Relaxed point defects in Li3Ga5N6 (Cm)

Each is one defect in a periodic cell, named by the atoms that it adds and removes. Nearby atoms may have rearranged, and its site needn't be the most stable one. Unless it was free, the lattice is the bulk crystal's, which may come from another functional.

Li in place of one N atom (Ga40Li25N47, charge -2), loosely relaxed in r2SCAN:
112
Lattice="-3.7784 6.5024 8.0333 3.7784 6.5024 -8.0333 -11.2237 0 -0.0018" pbc="T T T"
N -1.875 6.503 -7.658
N -7.491 6.503 -7.544
Li -0.002 6.502 -7.406
Ga -5.567 6.504 -7.116
Li -1.695 6.504 -5.697
Li -4.672 4.601 -5.616
Li -4.673 8.418 -5.625
Li 0.943 5.192 -5.533
Li -7.608 6.503 -5.493
Li 0.947 7.807 -5.532
N -2.754 4.915 -5.064
N -2.752 8.096 -5.07
N -5.691 6.502 -4.998
N -8.367 4.808 -4.943
N -8.366 8.197 -4.944
N -0.079 6.502 -4.615
Ga -3.806 6.514 -4.146
Ga -6.529 4.854 -4.01
Ga -1.023 4.913 -4.019
Ga -6.525 8.149 -4.01
Ga -1.02 8.093 -4.02
Li -3.745 3.326 -3.859
Li -3.746 9.68 -3.857
Li -9.375 6.5 -3.843
Li -2.385 6.492 -2.342
N -9.355 3.274 -2.144
N -6.515 4.896 -2.1
N -1.063 4.905 -2.065
N -6.513 8.106 -2.1
N -1.053 8.101 -2.066
N -9.349 9.73 -2.145
N -3.773 3.08 -1.971
N -3.774 9.918 -1.966
N -9.365 6.503 -1.943
Ga -5.026 6.484 -1.585
Ga -8.454 1.604 -1.474
Ga -5.601 3.242 -1.542
Ga -0.045 3.286 -1.517
Ga -8.384 4.929 -1.473
Ga 0.02 6.503 -1.487
Ga -8.381 8.075 -1.471
Ga -0.039 9.719 -1.516
Ga -5.602 9.761 -1.542
Ga -8.453 11.399 -1.472
Ga -2.839 1.582 -1.42
Ga -2.838 11.417 -1.42
Ga -3.101 4.705 -1.285
Ga -3.088 8.29 -1.301
N -11.25 3.251 0.409
N -5.554 6.504 0.404
N -11.249 9.755 0.411
N -8.411 1.611 0.475
Li -9.346 3.267 0.505
N -5.618 3.26 0.495
N -8.373 4.903 0.5
N -11.248 6.504 0.547
Li -3.631 6.502 0.485
N -8.374 8.103 0.501
Li -9.345 9.74 0.519
N -5.621 9.748 0.496
N -8.412 11.395 0.478
N -2.8 1.608 0.552
N -2.799 11.397 0.55
N -2.783 4.765 0.665
N -2.785 8.239 0.658
Ga -6.56 1.59 0.919
Ga -0.955 1.675 0.948
Ga -6.509 4.967 0.871
Ga -6.509 8.04 0.871
Ga -0.955 11.33 0.949
Ga -6.561 11.417 0.922
Ga -0.947 4.811 0.992
Ga -9.306 6.502 0.953
Ga -0.95 8.195 0.991
Ga -3.732 9.81 1.044
Ga -3.731 3.193 1.053
Li -11.005 3.227 2.34
Li -5.336 6.503 2.318
Li -11.008 9.776 2.342
Li -8.38 4.55 2.438
Li -8.379 8.456 2.439
Li -5.789 3.292 2.521
Li -2.835 5.168 2.528
Li -2.84 7.837 2.524
Li -5.787 9.715 2.522
Li -11.349 6.504 2.579
N -12.119 4.802 3.12
N -6.509 4.964 3.083
N -6.51 8.043 3.085
N -12.121 8.205 3.119
N -3.798 3.235 3.232
N -9.377 6.502 3.179
N -3.802 9.77 3.235
N -9.411 3.242 3.368
N -9.411 9.765 3.366
N -3.801 6.503 3.476
Ga -1.851 3.237 3.926
Ga -7.452 6.502 3.899
Ga -1.855 9.767 3.926
Ga -10.306 4.814 4.015
Ga -4.752 4.923 4.05
Ga -10.306 8.193 4.015
Ga -4.753 8.082 4.051
Li -13.117 6.504 4.188
N -10.369 4.889 5.928
N -7.514 6.501 5.867
N -10.368 8.116 5.927
N -4.744 4.868 5.97
N -4.745 8.134 5.973
N -13.145 6.501 6.081
Ga -9.394 6.502 6.498
Ga -3.765 6.501 6.498

Li in place of one N atom (Ga40Li25N47, charge -4), loosely relaxed in r2SCAN:
112
Lattice="-3.7784 6.5024 8.0333 3.7784 6.5024 -8.0333 -11.2237 0 -0.0018" pbc="T T T"
N -7.546 6.526 -7.551
N -1.892 6.499 -7.618
Li -0.059 6.531 -7.128
Ga -5.63 6.517 -7.003
Li 0.766 4.944 -5.588
Li -7.807 6.541 -5.522
Li -1.973 6.461 -5.497
Li 0.886 7.899 -5.516
Li -4.544 4.92 -5.392
Li -4.55 8.088 -5.332
N -2.614 4.64 -5.124
N -2.628 8.273 -5.097
N -8.486 4.793 -4.958
N -5.961 6.503 -5.024
N -8.445 8.255 -4.959
N -0.121 6.476 -4.708
Ga -6.725 4.943 -4.075
Ga -1.061 4.905 -3.982
Ga -1.055 8.041 -4.02
Ga -6.61 8.098 -4.038
Li 1.723 6.428 -3.882
Li -3.693 9.466 -3.719
Li -4.612 4.501 -3.127
Ga -3.651 6.61 -3.008
N -9.304 3.226 -2.083
N -6.621 4.836 -2.121
N -6.7 8.157 -2.118
N -0.81 8.204 -2.094
N -9.33 9.831 -2.147
N -3.756 3.225 -2.011
N -0.863 4.84 -2.043
N -9.349 6.497 -1.967
N -3.726 9.871 -1.767
Ga -5.664 9.738 -1.651
Ga -5.547 6.548 -1.569
Ga -5.62 3.221 -1.458
Ga 0.035 3.246 -1.489
Ga -2.811 4.948 -1.454
Ga 0.029 6.509 -1.524
Ga -8.5 8.13 -1.454
Ga -2.736 8.053 -1.496
Ga 0.035 9.813 -1.506
Ga -2.805 11.529 -1.511
Ga -8.424 1.59 -1.378
Ga -2.872 1.669 -1.425
Ga -8.44 4.904 -1.42
Ga -8.424 11.459 -1.423
Li -3.718 6.529 0.341
Ga -3.705 9.785 0.314
N -11.226 3.246 0.443
N -5.659 6.536 0.405
N -5.655 9.707 0.361
N -11.248 9.81 0.428
N -2.849 1.667 0.533
N -5.602 3.329 0.489
N -11.211 6.531 0.543
N -8.439 8.144 0.531
N -2.73 8.186 0.518
N -8.402 11.448 0.528
N -2.817 11.457 0.469
N -8.388 1.589 0.569
N -8.402 4.9 0.56
N -2.737 4.871 0.562
Li -9.348 9.831 0.63
Li -9.326 3.219 0.666
Ga -1.004 1.711 0.949
Ga -6.543 4.981 0.937
Ga -6.575 8.09 0.896
Ga -6.517 1.619 1.021
Ga -3.692 3.312 0.996
Ga -0.903 4.841 0.959
Ga -9.298 6.515 1.044
Ga -0.917 8.21 0.977
Ga -6.531 11.364 0.984
Ga -1.009 11.352 0.954
Li -5.326 6.566 2.303
Li -11.005 3.231 2.365
Li -2.776 5.287 2.442
Li -2.925 8.01 2.414
Li -8.364 8.635 2.438
Li -5.396 9.651 2.351
Li -11.022 9.8 2.352
Li -5.662 3.377 2.526
Li -8.274 4.359 2.501
Li -11.332 6.542 2.583
N -6.468 8.053 3.05
N -12.085 4.845 3.094
N -6.469 5.011 3.082
N -12.085 8.23 3.113
N -3.739 3.338 3.179
N -9.366 6.543 3.183
N -9.404 3.193 3.445
N -3.763 6.56 3.419
N -3.742 9.711 3.402
N -9.409 9.881 3.428
Ga -1.865 3.316 3.911
Ga -7.443 6.539 3.851
Ga -10.288 4.83 3.998
Ga -4.671 4.97 4.006
Ga -10.283 8.253 4.044
Li -7.133 9.622 4.028
Ga -1.879 9.73 3.981
Ga -4.69 8.108 4.087
Li -13.109 6.594 4.162
N -7.524 6.57 5.819
N -10.347 4.923 5.91
N -4.716 4.918 5.928
N -10.347 8.114 5.958
N -4.762 8.139 6.005
N -13.139 6.533 6.07
Ga -3.758 6.533 6.527
Ga -9.381 6.507 6.554

Li in place of one N atom (Ga40Li25N47, charge +1, atomic moments summing to 0.7 μB), relaxed in r2SCAN:
112
Lattice="-3.7784 6.5024 8.0333 3.7784 6.5024 -8.0333 -11.2237 0 -0.0018" pbc="T T T"
Li 0.026 6.502 -7.653
N -1.873 6.503 -7.623
N -7.505 6.502 -7.516
Ga -5.578 6.502 -7.093
Li -1.585 6.502 -5.697
Li -4.651 4.58 -5.58
Li 0.882 4.985 -5.609
Li 0.885 8.023 -5.611
Li -4.65 8.423 -5.579
Li -7.631 6.503 -5.488
N -8.417 4.829 -4.908
N -2.752 4.955 -4.945
N -2.75 8.05 -4.944
N -8.416 8.176 -4.908
N -5.645 6.502 -4.84
Ga -6.542 4.773 -4.058
Ga -3.692 6.502 -4.132
Ga -6.542 8.232 -4.058
Ga -0.902 4.945 -4.019
Ga -0.897 8.06 -4.02
Li -3.756 3.241 -3.867
Li 1.544 6.504 -3.931
Li -3.755 9.764 -3.868
Li -7.715 6.502 -2.886
N -3.761 6.503 -2.166
N -9.393 3.229 -2.141
N -6.652 4.92 -2.116
N -0.986 4.872 -2.079
N -6.652 8.084 -2.116
N -0.985 8.131 -2.08
N -9.392 9.776 -2.14
N -3.799 3.27 -1.955
N -9.385 6.502 -1.993
N -3.799 9.734 -1.956
Ga -2.875 1.67 -1.47
Ga -0.05 3.238 -1.507
Ga -5.647 3.262 -1.523
Ga -2.861 4.864 -1.468
Ga -5.596 6.502 -1.483
Ga -0.026 6.502 -1.495
Ga -2.86 8.142 -1.469
Ga -5.648 9.742 -1.523
Ga -0.05 9.767 -1.507
Ga -2.876 11.334 -1.47
Ga -8.484 1.592 -1.437
Ga -8.545 4.828 -1.383
Ga -8.545 8.176 -1.382
Ga -8.484 11.412 -1.438
N -11.291 3.245 0.415
N -5.681 6.503 0.418
N -11.291 9.76 0.415
N -8.422 1.605 0.521
N -2.839 1.657 0.508
N -5.677 3.263 0.505
N -8.45 4.893 0.539
N -2.814 4.88 0.49
N -11.266 6.503 0.519
N -8.449 8.112 0.539
N -2.814 8.126 0.489
N -5.677 9.743 0.505
N -2.839 11.348 0.508
N -8.423 11.4 0.521
Li -3.778 6.503 0.607
Li -9.398 3.235 0.677
Li -9.399 9.77 0.673
Ga -0.99 1.667 0.93
Ga -3.756 3.29 0.909
Ga -0.982 4.827 0.939
Ga -0.982 8.177 0.939
Ga -3.755 9.714 0.91
Ga -0.992 11.337 0.931
Ga -6.574 1.57 0.953
Ga -6.597 4.925 0.968
Ga -9.365 6.502 0.995
Ga -6.597 8.08 0.968
Ga -6.575 11.435 0.953
Li -11.092 3.264 2.336
Li -5.438 6.503 2.344
Li -11.091 9.74 2.335
Li -8.461 4.613 2.481
Li -2.859 5.17 2.453
Li -2.857 7.832 2.452
Li -8.461 8.392 2.481
Li -5.749 3.246 2.57
Li -11.42 6.502 2.555
Li -5.749 9.759 2.57
N -12.163 4.804 3.089
N -6.56 4.95 3.093
N -6.559 8.056 3.093
N -12.163 8.201 3.087
N -3.79 3.336 3.158
N -9.422 6.502 3.192
N -3.79 9.668 3.157
N -9.447 3.272 3.346
N -9.448 9.732 3.347
N -3.836 6.502 3.384
Ga -1.901 3.273 3.926
Ga -7.49 6.503 3.924
Ga -1.901 9.731 3.925
Ga -10.373 4.837 4.019
Ga -4.743 4.94 4.019
Ga -4.742 8.065 4.019
Ga -10.374 8.166 4.019
Li -13.183 6.502 4.179
N -10.391 4.872 5.94
N -4.785 4.873 5.944
N -7.548 6.502 5.898
N -10.392 8.133 5.941
N -4.784 8.13 5.945
N -13.179 6.502 6.091
Ga -9.44 6.503 6.514
Ga -3.805 6.502 6.507

Li in place of one N atom (Ga40Li25N47, charge +3, atomic moments summing to 0.5 μB), relaxed in r2SCAN:
112
Lattice="-3.7784 6.5024 8.0333 3.7784 6.5024 -8.0333 -11.2237 0 -0.0018" pbc="T T T"
Li 0.03 6.499 -7.693
N -1.859 6.5 -7.638
N -7.495 6.5 -7.526
Ga -5.565 6.499 -7.121
Li -1.616 6.5 -5.719
Li -4.635 4.563 -5.604
Li 0.877 4.942 -5.627
Li 0.878 8.056 -5.625
Li -4.637 8.435 -5.603
Li -7.589 6.5 -5.51
N -2.712 4.964 -4.957
N -2.711 8.034 -4.959
N -8.423 4.84 -4.915
N -5.619 6.499 -4.85
N -8.423 8.159 -4.914
Ga -6.53 4.771 -4.067
Ga -3.708 6.499 -4.126
Ga -6.531 8.228 -4.067
Ga -1.089 4.694 -3.952
Li 1.73 6.497 -3.978
Ga -1.09 8.305 -3.951
Li -3.787 3.175 -3.863
Li -3.787 9.825 -3.863
Li -7.657 6.499 -2.855
N -3.739 6.501 -2.175
N -9.384 3.226 -2.146
N -6.638 4.92 -2.128
N -0.965 4.876 -2.09
N -6.638 8.078 -2.128
N -0.965 8.125 -2.09
N -9.384 9.773 -2.146
N -9.373 6.499 -2.038
N -3.783 3.27 -1.948
N -3.783 9.73 -1.949
Ga -5.649 3.263 -1.561
Ga -5.649 9.736 -1.562
Ga -8.477 1.586 -1.459
Ga -2.865 1.655 -1.487
Ga -0.024 3.215 -1.498
Ga -2.864 4.872 -1.456
Ga -5.578 6.5 -1.493
Ga 0.007 6.5 -1.509
Ga -2.864 8.129 -1.456
Ga -0.023 9.787 -1.498
Ga -2.865 11.344 -1.488
Ga -8.477 11.414 -1.459
Ga -8.538 4.825 -1.401
Ga -8.539 8.173 -1.401
N -11.296 3.239 0.409
N -5.672 6.5 0.401
N -11.296 9.761 0.409
N -8.415 1.606 0.505
N -2.84 1.639 0.499
N -5.682 3.267 0.472
N -8.459 4.894 0.516
N -2.815 4.876 0.491
N -11.274 6.5 0.494
N -8.459 8.104 0.516
N -2.815 8.124 0.491
N -5.683 9.732 0.472
N -8.415 11.394 0.505
N -2.839 11.36 0.498
Li -9.398 3.231 0.648
Li -3.777 6.499 0.632
Li -9.398 9.767 0.646
Ga -3.761 3.273 0.799
Ga -3.761 9.725 0.799
Ga -6.569 1.572 0.87
Ga -0.989 1.656 0.923
Ga -0.981 4.821 0.94
Ga -6.61 4.936 0.923
Ga -6.611 8.063 0.923
Ga -0.98 8.178 0.94
Ga -0.989 11.343 0.923
Ga -6.568 11.426 0.869
Ga -9.374 6.499 0.98
Li -11.083 3.255 2.323
Li -5.453 6.5 2.32
Li -11.082 9.744 2.323
Li -2.872 5.143 2.448
Li -2.872 7.855 2.448
Li -8.474 8.386 2.45
Li -5.779 3.288 2.474
Li -8.473 4.614 2.45
Li -11.431 6.499 2.547
Li -5.778 9.711 2.474
N -12.173 4.792 3.076
N -6.565 4.946 3.077
N -6.565 8.053 3.077
N -12.173 8.207 3.075
N -3.813 3.246 3.196
N -9.431 6.499 3.173
N -3.813 9.752 3.195
N -9.441 3.268 3.339
N -9.441 9.731 3.339
N -3.846 6.499 3.36
Ga -1.872 3.266 3.936
Ga -7.506 6.5 3.904
Ga -1.872 9.733 3.936
Ga -10.375 4.836 4.003
Ga -4.777 4.958 4.022
Ga -4.776 8.041 4.022
Ga -10.374 8.162 4.004
Li -1.964 6.499 4.165
N -10.384 4.871 5.924
N -4.777 4.871 5.937
N -7.542 6.5 5.879
N -10.384 8.128 5.925
N -4.777 8.129 5.937
N -13.173 6.499 6.076
Ga -9.431 6.5 6.484
Ga -3.792 6.5 6.503

Li in place of one N atom (Ga40Li25N47, charge -1, atomic moments summing to 0.7 μB), loosely relaxed in r2SCAN:
112
Lattice="-3.7784 6.5024 8.0333 3.7784 6.5024 -8.0333 -11.2237 0 -0.0018" pbc="T T T"
N -1.876 6.503 -7.655
N -7.499 6.503 -7.553
Li 0.001 6.502 -7.412
Ga -5.573 6.503 -7.131
Li -1.694 6.503 -5.701
Li -4.679 4.594 -5.626
Li -4.678 8.421 -5.633
Li 0.951 5.196 -5.541
Li -7.615 6.503 -5.506
Li 0.954 7.805 -5.541
N -2.758 4.917 -5.056
N -2.756 8.092 -5.061
N -5.7 6.501 -5.009
N -8.367 4.808 -4.944
N -8.366 8.197 -4.945
N -0.076 6.502 -4.622
Ga -3.827 6.511 -4.169
Ga -6.534 4.857 -4.023
Ga -1.011 4.909 -4.036
Ga -6.53 8.144 -4.023
Ga -1.008 8.098 -4.037
Li -3.748 3.335 -3.858
Li -3.748 9.669 -3.857
Li -9.373 6.501 -3.848
Li -2.332 6.499 -2.423
N -9.349 3.28 -2.147
N -6.513 4.903 -2.102
N -1.059 4.91 -2.072
N -6.503 8.092 -2.102
N -1.046 8.097 -2.073
N -9.343 9.722 -2.148
N -3.757 3.155 -1.957
N -3.757 9.849 -1.954
N -9.362 6.502 -1.948
Ga -5.223 6.488 -1.584
Ga -8.452 1.605 -1.474
Ga -5.596 3.246 -1.534
Ga -0.036 3.281 -1.518
Ga -8.392 4.931 -1.463
Ga 0.03 6.502 -1.478
Ga -8.386 8.071 -1.463
Ga -0.029 9.726 -1.516
Ga -5.595 9.756 -1.534
Ga -8.45 11.396 -1.472
Ga -2.845 1.605 -1.427
Ga -2.844 11.4 -1.426
Ga -2.975 8.285 -1.251
Ga -2.994 4.724 -1.242
N -11.256 3.257 0.406
N -5.573 6.504 0.398
N -11.255 9.749 0.407
N -8.412 1.612 0.472
N -2.805 1.619 0.541
Li -9.35 3.265 0.501
N -5.621 3.264 0.497
N -8.378 4.903 0.504
N -11.246 6.503 0.548
Li -3.653 6.503 0.484
N -8.377 8.101 0.503
Li -9.349 9.739 0.513
N -5.623 9.744 0.498
N -8.413 11.393 0.474
N -2.804 11.387 0.542
N -2.783 4.78 0.678
N -2.784 8.227 0.673
Ga -6.563 1.588 0.919
Ga -0.958 1.676 0.938
Ga -6.52 4.96 0.896
Ga -6.52 8.046 0.895
Ga -0.958 11.328 0.94
Ga -6.565 11.418 0.922
Ga -0.939 4.815 1.013
Ga -9.306 6.502 0.968
Ga -0.939 8.19 1.013
Ga -3.737 3.197 1.059
Ga -3.738 9.808 1.054
Li -11.001 3.221 2.338
Li -5.335 6.503 2.318
Li -11.004 9.781 2.339
Li -8.389 4.543 2.443
Li -8.388 8.462 2.443
Li -5.795 3.287 2.524
Li -2.833 5.173 2.539
Li -2.836 7.831 2.535
Li -5.795 9.719 2.526
Li -11.346 6.503 2.591
N -12.12 4.801 3.121
N -6.513 4.962 3.08
N -6.514 8.044 3.082
N -12.121 8.205 3.119
N -3.797 3.237 3.227
N -9.379 6.501 3.183
N -3.801 9.769 3.23
N -9.411 3.237 3.377
N -9.412 9.768 3.375
N -3.805 6.503 3.478
Ga -1.849 3.233 3.923
Ga -7.457 6.502 3.895
Ga -1.853 9.77 3.923
Ga -10.307 4.809 4.018
Ga -4.754 4.923 4.047
Ga -4.755 8.081 4.047
Ga -10.307 8.195 4.017
Li -13.117 6.504 4.193
N -10.358 4.88 5.932
N -7.512 6.502 5.865
N -10.359 8.123 5.931
N -4.748 4.863 5.966
N -4.75 8.14 5.967
N -13.141 6.5 6.084
Ga -9.393 6.502 6.502
Ga -3.767 6.502 6.493

Li in place of one N atom (Ga40Li25N47, charge -3, atomic moments summing to 0.6 μB), loosely relaxed in r2SCAN:
112
Lattice="-3.7784 6.5024 8.0333 3.7784 6.5024 -8.0333 -11.2237 0 -0.0018" pbc="T T T"
N -1.892 6.498 -7.597
N -7.531 6.527 -7.542
Li -0.056 6.534 -7.124
Ga -5.621 6.518 -6.992
Li 0.792 4.958 -5.591
Li -7.782 6.539 -5.513
Li -1.964 6.46 -5.465
Li 0.913 7.884 -5.529
Li -4.569 4.892 -5.406
Li -4.561 8.093 -5.313
N -2.645 4.671 -5.055
N -8.479 4.79 -4.961
N -5.925 6.499 -4.981
N -2.648 8.239 -5.023
N -8.437 8.256 -4.963
N -0.107 6.476 -4.708
Ga -6.729 4.923 -4.074
Ga -1.019 4.887 -3.991
Ga -6.625 8.115 -4.04
Ga -1.002 8.066 -4.037
Li 1.739 6.429 -3.884
Li -3.71 9.524 -3.727
Li -4.592 4.497 -3.151
Ga -3.684 6.615 -2.805
N -9.328 9.838 -2.154
N -9.304 3.217 -2.094
N -6.639 4.826 -2.118
N -0.842 4.83 -2.055
N -6.721 8.176 -2.119
N -0.776 8.223 -2.113
N -3.765 3.202 -2.016
N -9.347 6.497 -1.971
N -3.736 9.901 -1.765
Ga -5.685 6.542 -1.601
Ga -5.675 9.754 -1.636
Ga -5.626 3.211 -1.452
Ga 0.047 3.229 -1.492
Ga -2.758 4.84 -1.477
Ga 0.035 6.51 -1.526
Ga -8.521 8.14 -1.452
Ga -2.665 8.203 -1.526
Ga 0.051 9.838 -1.506
Ga -2.8 11.547 -1.5
Ga -8.421 1.589 -1.373
Ga -2.866 1.653 -1.423
Ga -8.463 4.891 -1.42
Ga -8.427 11.461 -1.419
Li -3.713 6.533 0.295
Ga -3.711 9.799 0.339
N -11.224 3.247 0.437
N -5.654 6.53 0.362
N -5.659 9.722 0.385
N -11.244 9.809 0.423
N -2.84 1.667 0.531
N -5.61 3.307 0.506
N -2.744 4.868 0.52
N -11.215 6.53 0.531
N -8.437 8.14 0.527
N -2.726 8.187 0.471
N -8.402 11.447 0.536
N -2.808 11.463 0.474
N -8.387 1.589 0.579
N -8.401 4.899 0.556
Li -9.344 9.828 0.64
Li -9.324 3.217 0.675
Ga -0.993 1.709 0.948
Ga -0.905 4.84 0.947
Ga -6.542 4.974 0.935
Ga -6.573 8.088 0.894
Ga -3.696 3.305 0.997
Ga -9.302 6.513 1.033
Ga -0.913 8.209 0.966
Ga -6.541 11.377 1.011
Ga -0.998 11.353 0.957
Ga -6.528 1.605 1.051
Li -5.318 6.561 2.279
Li -11.019 9.789 2.347
Li -11.003 3.241 2.358
Li -2.778 5.291 2.418
Li -2.926 8.005 2.386
Li -8.381 8.604 2.436
Li -5.432 9.663 2.374
Li -5.686 3.358 2.543
Li -8.296 4.386 2.495
Li -11.337 6.539 2.572
N -6.468 8.045 3.031
N -12.092 4.845 3.078
N -6.471 5.011 3.069
N -12.09 8.226 3.098
N -3.739 3.333 3.167
N -9.37 6.541 3.179
N -3.762 6.558 3.399
N -3.741 9.71 3.376
N -9.41 9.867 3.432
N -9.407 3.202 3.451
Ga -7.445 6.536 3.848
Ga -1.861 3.32 3.904
Ga -10.296 4.839 4.001
Ga -4.672 4.976 3.999
Ga -10.29 8.241 4.045
Li -7.153 9.59 4.029
Ga -1.877 9.721 3.969
Ga -4.685 8.1 4.075
Li -13.112 6.591 4.156
N -7.527 6.572 5.818
N -10.352 4.93 5.916
N -4.718 4.926 5.922
N -10.346 8.11 5.962
N -4.759 8.134 5.994
N -13.134 6.536 6.07
Ga -3.75 6.533 6.53
Ga -9.382 6.507 6.566

Li in place of one Ga atom (Ga39Li25N48, charge -2), relaxed in r2SCAN:
112
Lattice="-3.7784 6.5024 8.0333 3.7784 6.5024 -8.0333 -11.2237 0 -0.0018" pbc="T T T"
N -1.882 6.502 -7.617
N -7.494 6.502 -7.533
Li -0.004 6.502 -7.346
Ga -5.571 6.501 -7.021
Li 0.912 5.138 -5.559
Li -1.776 6.502 -5.615
Li 0.912 7.866 -5.56
Li -4.612 4.753 -5.46
Li -7.653 6.502 -5.486
Li -4.612 8.25 -5.462
N -8.399 4.79 -4.954
N -2.707 4.862 -4.993
N -2.708 8.143 -4.993
N -8.399 8.214 -4.955
N -5.737 6.502 -4.897
N -0.059 6.502 -4.661
Ga -6.564 4.876 -4.039
Ga -1.014 4.93 -4.037
Li -3.675 6.5 -4.013
Ga -6.564 8.127 -4.038
Ga -1.014 8.075 -4.037
Li -3.71 3.33 -3.889
Li 1.82 6.502 -3.868
Li -3.712 9.67 -3.89
N -9.341 3.242 -2.153
N -9.341 9.761 -2.153
N -6.584 4.881 -2.104
N -0.954 4.867 -2.096
N -6.583 8.122 -2.104
N -0.953 8.137 -2.096
N -3.742 3.248 -1.967
N -9.36 6.502 -1.956
N -3.731 6.502 -1.991
N -3.742 9.755 -1.967
Ga -2.849 1.645 -1.456
Ga -5.593 3.261 -1.54
Ga 0.001 3.255 -1.512
Ga -8.449 4.895 -1.456
Ga -2.841 4.869 -1.473
Ga -5.598 6.501 -1.536
Ga 0.009 6.501 -1.542
Ga -8.448 8.109 -1.456
Ga -2.84 8.135 -1.473
Ga -5.593 9.743 -1.54
Ga 0.001 9.749 -1.513
Ga -2.848 11.359 -1.456
Ga -8.44 1.595 -1.421
Ga -8.44 11.408 -1.421
Li -3.736 6.501 0.323
N -11.25 3.245 0.413
N -5.658 6.503 0.408
N -11.25 9.76 0.413
N -8.4 1.596 0.53
N -2.81 1.639 0.509
N -5.627 3.276 0.485
N -8.41 4.888 0.516
N -2.773 4.853 0.519
N -11.238 6.503 0.514
N -8.41 8.117 0.516
N -2.774 8.151 0.519
N -5.627 9.729 0.486
N -8.4 11.408 0.53
N -2.811 11.364 0.51
Li -9.349 3.225 0.675
Li -9.349 9.779 0.676
Ga -0.969 1.675 0.947
Ga -3.714 3.263 0.934
Ga -6.56 4.934 0.939
Ga -6.561 8.07 0.938
Ga -3.714 9.74 0.935
Ga -0.969 11.329 0.947
Ga -6.549 1.596 1.011
Ga -0.941 4.826 0.954
Ga -9.32 6.502 0.961
Ga -0.941 8.178 0.954
Ga -6.549 11.408 1.012
Li -11.038 3.236 2.346
Li -5.346 6.502 2.309
Li -11.038 9.769 2.346
Li -2.846 5.197 2.438
Li -2.846 7.806 2.438
Li -5.71 3.296 2.53
Li -8.401 4.529 2.466
Li -8.401 8.475 2.467
Li -5.709 9.708 2.531
Li -11.347 6.502 2.565
N -12.124 4.813 3.088
N -6.509 4.965 3.08
N -6.51 8.041 3.082
N -12.124 8.191 3.088
N -3.764 3.281 3.186
N -9.382 6.501 3.183
N -3.764 9.722 3.187
N -9.427 3.222 3.369
N -3.796 6.502 3.439
N -9.427 9.782 3.368
Ga -1.868 3.268 3.908
Ga -7.459 6.502 3.897
Ga -1.868 9.735 3.908
Ga -10.317 4.807 4.019
Ga -4.718 4.924 4.033
Ga -4.718 8.079 4.034
Ga -10.317 8.196 4.019
Li -13.123 6.502 4.175
N -10.348 4.878 5.94
N -7.515 6.501 5.869
N -10.349 8.126 5.939
N -4.743 4.87 5.956
N -4.743 8.134 5.957
N -13.133 6.501 6.081
Ga -9.399 6.502 6.542
Ga -3.759 6.502 6.511

Li in place of one Ga atom (Ga39Li25N48, charge -1, atomic moments summing to 0.7 μB), relaxed in r2SCAN:
112
Lattice="-3.7784 6.5024 8.0333 3.7784 6.5024 -8.0333 -11.2237 0 -0.0018" pbc="T T T"
N -1.88 6.501 -7.616
N -7.493 6.502 -7.532
Li 0 6.504 -7.36
Ga -5.574 6.503 -7.02
Li 0.915 5.138 -5.56
Li -1.784 6.499 -5.616
Li 0.917 7.872 -5.558
Li -4.613 4.753 -5.46
Li -7.652 6.502 -5.492
Li -4.614 8.251 -5.463
N -8.399 4.792 -4.953
N -2.705 4.864 -4.995
N -2.705 8.141 -4.995
N -8.399 8.213 -4.955
N -5.737 6.502 -4.896
N -0.061 6.505 -4.653
Ga -6.566 4.88 -4.035
Ga -1.012 4.918 -4.035
Li -3.677 6.5 -4.016
Ga -6.566 8.123 -4.036
Ga -1.009 8.09 -4.033
Li -3.695 3.327 -3.894
Li -9.378 6.504 -3.876
Li -3.695 9.67 -3.892
N -9.344 3.239 -2.153
N -9.343 9.763 -2.153
N -6.587 4.883 -2.103
N -0.955 4.868 -2.099
N -6.588 8.12 -2.103
N -0.957 8.136 -2.097
N -3.746 3.247 -1.965
N -9.366 6.501 -1.958
N -3.732 6.501 -1.987
N -3.746 9.755 -1.964
Ga -2.848 1.64 -1.46
Ga -5.6 3.262 -1.538
Ga 0.001 3.253 -1.512
Ga -8.452 4.891 -1.458
Ga -2.84 4.868 -1.473
Ga -5.601 6.502 -1.533
Ga 0.006 6.502 -1.534
Ga -8.453 8.111 -1.457
Ga -2.841 8.133 -1.473
Ga -5.6 9.739 -1.538
Ga 0 9.75 -1.511
Ga -2.848 11.361 -1.457
Ga -8.438 1.598 -1.424
Ga -8.439 11.404 -1.427
Li -3.737 6.502 0.326
N -11.248 3.245 0.413
N -5.657 6.502 0.409
N -11.249 9.759 0.414
N -8.399 1.594 0.531
N -2.812 1.642 0.507
N -5.628 3.276 0.485
N -8.412 4.889 0.514
N -2.773 4.852 0.517
N -11.24 6.503 0.514
N -8.412 8.116 0.514
N -2.776 8.154 0.518
N -5.629 9.728 0.485
N -8.401 11.411 0.53
N -2.812 11.365 0.51
Li -9.348 3.226 0.669
Li -9.349 9.778 0.667
Ga -0.967 1.676 0.942
Ga -3.716 3.264 0.935
Ga -6.562 4.935 0.936
Ga -6.563 8.068 0.938
Ga -3.717 9.743 0.937
Ga -0.968 11.328 0.943
Ga -6.547 1.597 1.003
Ga -0.939 4.826 0.952
Ga -9.322 6.503 0.961
Ga -0.941 8.179 0.951
Ga -6.548 11.406 1.002
Li -11.042 3.235 2.349
Li -5.346 6.502 2.312
Li -11.042 9.767 2.349
Li -2.843 5.199 2.44
Li -2.841 7.809 2.444
Li -5.707 3.299 2.525
Li -8.4 4.536 2.469
Li -8.402 8.469 2.468
Li -5.711 9.706 2.525
Li -11.349 6.502 2.56
N -12.123 4.813 3.088
N -6.509 4.962 3.082
N -6.51 8.041 3.083
N -12.124 8.191 3.089
N -3.763 3.28 3.185
N -9.382 6.502 3.184
N -3.764 9.726 3.187
N -9.424 3.222 3.377
N -3.792 6.503 3.447
N -9.425 9.782 3.381
Ga -1.867 3.269 3.909
Ga -7.459 6.501 3.897
Ga -1.867 9.736 3.91
Ga -10.318 4.813 4.021
Ga -4.719 4.923 4.035
Ga -4.719 8.081 4.035
Ga -10.32 8.189 4.021
Li -13.11 6.5 4.174
N -10.349 4.876 5.942
N -7.514 6.501 5.869
N -10.348 8.125 5.942
N -4.745 4.869 5.956
N -4.744 8.133 5.957
N -13.137 6.501 6.091
Ga -9.396 6.5 6.537
Ga -3.767 6.501 6.515
